Relaxed point defects in Sr2Ti3O8 (C2/m)

Each is one defect in a periodic cell, named by the atoms that it adds and removes. Nearby atoms may have rearranged, and its site needn't be the most stable one. Unless it was free, the lattice is the bulk crystal's, which may come from another functional.

Sb in place of one O atom (O39SbSr10Ti15, charge -1), loosely relaxed in r2SCAN:
65
Lattice="-7.6231 -3.0688 4.8002 2.3367 -3.0688 9.6205 -5.861 9.2065 -0.0067" pbc="T T T"
O -1.348 1.337 0.479
O -5.383 3.01 1.9
O -5.484 6.148 2.256
Ti -6.757 4.691 2.412
Ti -6.691 7.582 2.417
O -2.119 3.079 2.472
O -7.985 6.082 2.538
O -2.274 0.064 2.856
Sr -4.034 3.063 3.943
Sr -9.931 6.127 4.005
O -6.335 -1.725 4.249
O -6.207 1.674 4.224
O -6.201 4.349 4.227
O -0.567 -1.38 4.273
Ti -1.943 0.097 4.702
Ti -7.559 3.012 4.805
O -8.81 4.354 5.235
O -3.068 -1.266 5.287
O -8.891 1.72 5.32
O -3.046 4.771 5.335
O -3.156 1.379 5.368
Sr -11.097 3.143 5.634
Sr -5.276 6.037 5.579
Sr -5.276 -0.038 5.678
O -1.285 0.127 6.67
O -7.124 2.989 6.697
O -7.411 -3.095 6.754
O -7.27 6.144 7.031
O -7.24 -0.042 7.054
Ti -8.469 -1.457 7.175
Ti -2.505 -1.532 7.184
Ti -8.491 1.421 7.208
Ti -2.594 4.512 7.217
Ti -8.401 4.626 7.178
Sb -4.642 -3.055 7.286
Ti -2.571 1.635 7.251
O -3.832 3.096 7.376
O -3.851 0.158 7.706
O -9.735 2.932 7.673
O -3.964 6.106 7.674
Sr 0.057 0.048 8.81
Sr -5.81 3.02 8.782
O -2.106 -1.266 9.041
O -8.003 4.346 9.048
O -8.164 -1.639 9.055
O -2.121 1.391 9.096
O -8.009 1.71 9.06
Ti -3.487 0.011 9.604
Ti -9.389 3.066 9.58
Ti -3.617 6.103 9.568
Sr -6.313 -3.061 9.73
O -4.899 4.777 10.124
O -4.803 -1.283 10.153
O -4.795 1.347 10.164
O -10.715 4.326 10.168
Sr -1.186 -3.068 10.355
Sr -7.025 0.072 10.424
O -8.959 3.085 11.544
O -3.11 -3.112 11.821
O -8.947 0.052 11.881
Ti -4.322 -4.542 12.04
Ti -4.295 -1.599 12.013
O -5.615 -3.062 12.12
O -5.613 -0.029 12.466
O -9.838 1.744 13.87

Sb in place of one O atom (O39SbSr10Ti15, charge +1), loosely relaxed in r2SCAN:
65
Lattice="-7.6231 -3.0688 4.8002 2.3367 -3.0688 9.6205 -5.861 9.2065 -0.0067" pbc="T T T"
O -1.248 1.322 0.615
O -5.384 3.09 1.924
O -5.4 6.134 2.29
Ti -6.633 4.692 2.41
Ti -6.642 7.553 2.441
O -7.892 6.118 2.496
O -2.076 3.054 2.556
O -2.154 -0.016 2.868
Sr -9.875 6.13 3.814
Sr -4.047 3.041 3.986
O -6.359 -1.673 4.179
O -6.249 1.704 4.214
O -6.228 4.359 4.243
O -0.523 -1.399 4.328
Ti -1.882 -0.012 4.731
Ti -7.619 3.046 4.733
O -8.855 4.38 5.257
O -3.116 4.773 5.337
O -3.091 -1.35 5.352
O -3.11 1.321 5.374
O -8.859 1.7 5.351
Sr -5.288 -0.001 5.64
Sr -11.082 3.101 5.568
Sr -5.389 6.043 5.674
Sb -4.942 -3.032 6.728
O -1.319 -0.031 6.742
O -7.184 3.091 6.755
O -7.09 -3.109 6.925
O -7.196 -0.024 7.149
O -7.511 6.132 7.054
Ti -8.469 1.423 7.235
Ti -2.631 1.65 7.23
Ti -8.444 4.504 7.209
Ti -2.59 4.485 7.186
Ti -8.44 -1.426 7.27
Ti -2.539 -1.406 7.251
O -3.864 3.068 7.373
O -3.848 0.132 7.709
O -9.755 2.927 7.659
O -4.028 6.153 7.714
Sr 0.101 -0.007 8.839
Sr -5.809 3.091 8.853
O -8.157 -1.692 9.15
O -2.137 -1.301 9.087
O -2.095 1.361 9.064
O -8.02 1.752 9.084
O -8.108 4.4 9.066
Sr -6.171 -3.053 9.514
Ti -3.543 6.144 9.504
Ti -3.468 0.073 9.639
Ti -9.458 3.024 9.579
O -10.773 4.308 10.145
O -4.781 -1.253 10.151
O -4.769 1.376 10.155
O -4.776 4.826 10.207
Sr -1.152 -3.07 10.391
Sr -7.003 0.072 10.401
O -9.019 3.068 11.509
O -3.125 -3.087 11.8
O -8.974 0.036 11.837
Ti -4.359 -4.506 11.976
O -5.637 -3.029 12.049
Ti -4.326 -1.604 11.996
O -5.65 -0.002 12.475
O -9.847 1.736 13.808

Sb in place of one O atom (O39SbSr10Ti15, charge +3), loosely relaxed in r2SCAN:
65
Lattice="-7.6231 -3.0688 4.8002 2.3367 -3.0688 9.6205 -5.861 9.2065 -0.0067" pbc="T T T"
O -5.168 3.493 1.849
Ti -1.164 1.535 2.084
O -2.267 3.058 2.211
O -5.406 6.298 2.433
Ti -6.418 4.708 2.49
Ti -6.783 7.595 2.452
O -2.242 0.074 2.82
O -7.938 6.167 2.771
Sr -4.018 2.991 3.954
O -6.197 1.668 4.221
O -6.362 -1.815 4.268
O -0.439 -1.043 4.271
O -6.171 4.363 4.336
Sr -10.075 6.125 4.266
Ti -2.05 -0.108 4.783
Ti -7.465 2.99 4.793
O -8.863 1.652 5.243
O -3.282 1.22 5.335
O -8.882 4.309 5.33
O -3.177 4.824 5.286
O -3.219 -1.367 5.38
Sr -5.321 6.283 5.538
Sr -5.451 -0.047 5.731
Sr -11.194 2.944 5.659
O -1.429 -0.038 6.639
O -7.303 -2.994 6.68
O -7.182 2.829 6.714
Ti -8.581 1.417 7.065
Ti -2.661 1.557 7.136
Ti -2.805 4.515 7.11
Ti -8.472 4.66 7.148
O -7.249 6.095 7.051
Ti -2.609 -1.643 7.298
O -7.39 -0.219 7.267
O -3.88 3.024 7.297
O -3.862 -3.157 7.356
O -9.739 2.914 7.632
O -3.933 5.99 7.628
O -3.955 0.001 7.738
Sr -0.015 0.004 8.707
Sr -5.786 2.978 8.694
Sr -5.775 -2.955 8.809
O -2.144 1.381 8.93
O -2.131 -1.309 9.025
O -7.999 4.191 8.994
O -8.196 1.407 9.134
Sb -7.968 -0.598 9.485
Ti -3.529 0.126 9.636
Ti -9.486 3.074 9.557
Ti -3.524 5.949 9.598
O 0.9 -1.867 9.936
O -10.66 4.403 10.077
O -4.483 -1.395 10.229
O -4.858 4.686 10.193
Sr -1.312 -3.18 10.318
O -4.806 1.402 10.262
O -9.024 -0.11 11.401
Sr -7.046 1.377 11.417
O -8.963 3.011 11.514
O -3.147 -3.185 11.932
Ti -4.313 -4.587 12.049
Ti -4.515 -1.75 12.037
O -5.663 -3.173 12.089
O -5.512 -0.076 12.501
O -9.82 1.603 13.807

Sb in place of one O atom (O39SbSr10Ti15, atomic moments summing to 0.5 μB), loosely relaxed in r2SCAN:
65
Lattice="-7.6231 -3.0688 4.8002 2.3367 -3.0688 9.6205 -5.861 9.2065 -0.0067" pbc="T T T"
O -1.336 1.338 0.492
O -5.396 3.011 1.895
O -5.478 6.142 2.255
Ti -6.738 4.692 2.396
Ti -6.685 7.58 2.405
O -2.113 3.073 2.476
O -7.974 6.084 2.502
O -2.274 0.025 2.845
Sr -4.039 3.066 3.944
Sr -9.904 6.135 3.957
O -6.225 1.696 4.226
O -6.229 4.359 4.216
O -6.297 -1.735 4.261
O -0.601 -1.398 4.272
Ti -1.975 0.067 4.678
Ti -7.601 3.029 4.749
O -3.12 -1.295 5.327
O -8.886 1.727 5.327
O -8.857 4.374 5.26
O -3.041 4.781 5.33
O -3.158 1.366 5.364
Sr -11.102 3.119 5.635
Sr -5.252 6.03 5.555
Sr -5.291 -0.008 5.687
O -7.378 -3.093 6.743
O -1.283 0.089 6.667
O -7.135 3.038 6.684
O -7.245 6.137 7.001
O -7.231 -0.038 7.088
Ti -8.439 -1.456 7.179
Ti -2.422 -1.515 7.165
Ti -8.509 1.419 7.21
Ti -2.591 1.64 7.248
Ti -8.325 4.581 7.168
Sb -4.627 -3.05 7.411
O -3.823 3.107 7.377
O -3.862 0.185 7.704
O -9.732 2.927 7.668
O -3.949 6.126 7.67
Sr 0.054 0.051 8.839
Sr -5.795 3.022 8.783
O -2.13 -1.306 9.015
O -8.028 4.395 9.017
O -8.207 -1.656 9.062
O -2.121 1.368 9.09
O -7.999 1.744 9.056
Ti -3.515 0.011 9.586
Ti -9.405 3.053 9.58
Ti -3.608 6.114 9.561
Sr -6.414 -3.072 9.853
O -4.806 -1.315 10.143
O -4.801 1.332 10.147
O -4.882 4.783 10.119
O -10.702 4.357 10.158
Sr -1.18 -3.067 10.361
Sr -7.032 0.079 10.396
O -8.952 3.085 11.529
O -3.104 -3.104 11.838
O -8.945 0.051 11.881
Ti -4.277 -1.602 12.013
Ti -10.195 1.445 12.03
Ti -4.32 -4.542 12.05
O -5.599 -3.068 12.167
O -5.64 -0.023 12.458
O -9.807 1.755 13.875

Sb in place of one O atom (O39SbSr10Ti15, charge +2, atomic moments summing to 0.5 μB), relaxed in r2SCAN:
65
Lattice="-7.6231 -3.0688 4.8002 2.3367 -3.0688 9.6205 -5.861 9.2065 -0.0067" pbc="T T T"
O -1.239 1.322 0.578
O -5.376 3.071 1.898
O -5.443 6.111 2.241
Ti -6.649 4.655 2.359
Ti -6.705 7.493 2.408
O -2.085 3.057 2.519
O -7.944 6.077 2.451
O -2.176 -0.007 2.813
Sr -9.864 6.128 3.916
Sr -4.03 3.087 3.984
O -6.206 1.744 4.233
O -6.259 4.377 4.21
O -6.266 -1.742 4.268
O -0.579 -1.42 4.268
Ti -1.929 0.027 4.639
Ti -7.613 3.035 4.687
O -8.914 4.335 5.239
O -3.148 -1.281 5.336
O -3.071 1.361 5.382
O -8.824 1.699 5.361
O -3.099 4.814 5.357
Sr -11.109 3.07 5.578
Sr -5.29 0.034 5.656
Sr -5.39 6.01 5.67
O -1.178 -0.093 6.669
O -7.163 3.137 6.735
O -7.114 -3.139 6.785
O -7.592 6.136 6.959
Sb -5.096 -3.026 7.118
Ti -2.453 -1.331 7.148
O -7.202 -0.007 7.145
Ti -8.442 4.462 7.123
Ti -8.435 -1.407 7.216
Ti -8.486 1.422 7.239
Ti -2.641 1.735 7.247
O -3.851 3.111 7.4
O -9.756 2.937 7.649
O -3.794 0.098 7.658
O -3.959 6.134 7.699
Sr 0.088 0.014 8.895
Sr -5.826 3.08 8.853
O -2.131 -1.319 9.023
O -2.111 1.348 9.047
O -8.148 4.443 9.014
O -8.175 -1.695 9.088
O -8.028 1.783 9.076
Ti -3.546 6.105 9.517
Ti -3.482 -0.002 9.593
Ti -9.446 3.092 9.576
Sr -6.397 -3.078 9.94
O -4.783 1.317 10.11
O -4.761 -1.341 10.162
O -10.731 4.373 10.202
O -4.81 4.816 10.17
Sr -1.168 -3.073 10.356
Sr -7.015 0.094 10.364
O -8.966 3.078 11.526
O -8.965 0.054 11.837
O -3.061 -3.094 11.87
Ti -4.261 -1.614 12.016
Ti -10.177 1.488 11.992
Ti -4.282 -4.515 12.057
O -5.561 -3.05 12.216
O -5.641 -0.04 12.448
O -9.783 1.757 13.854
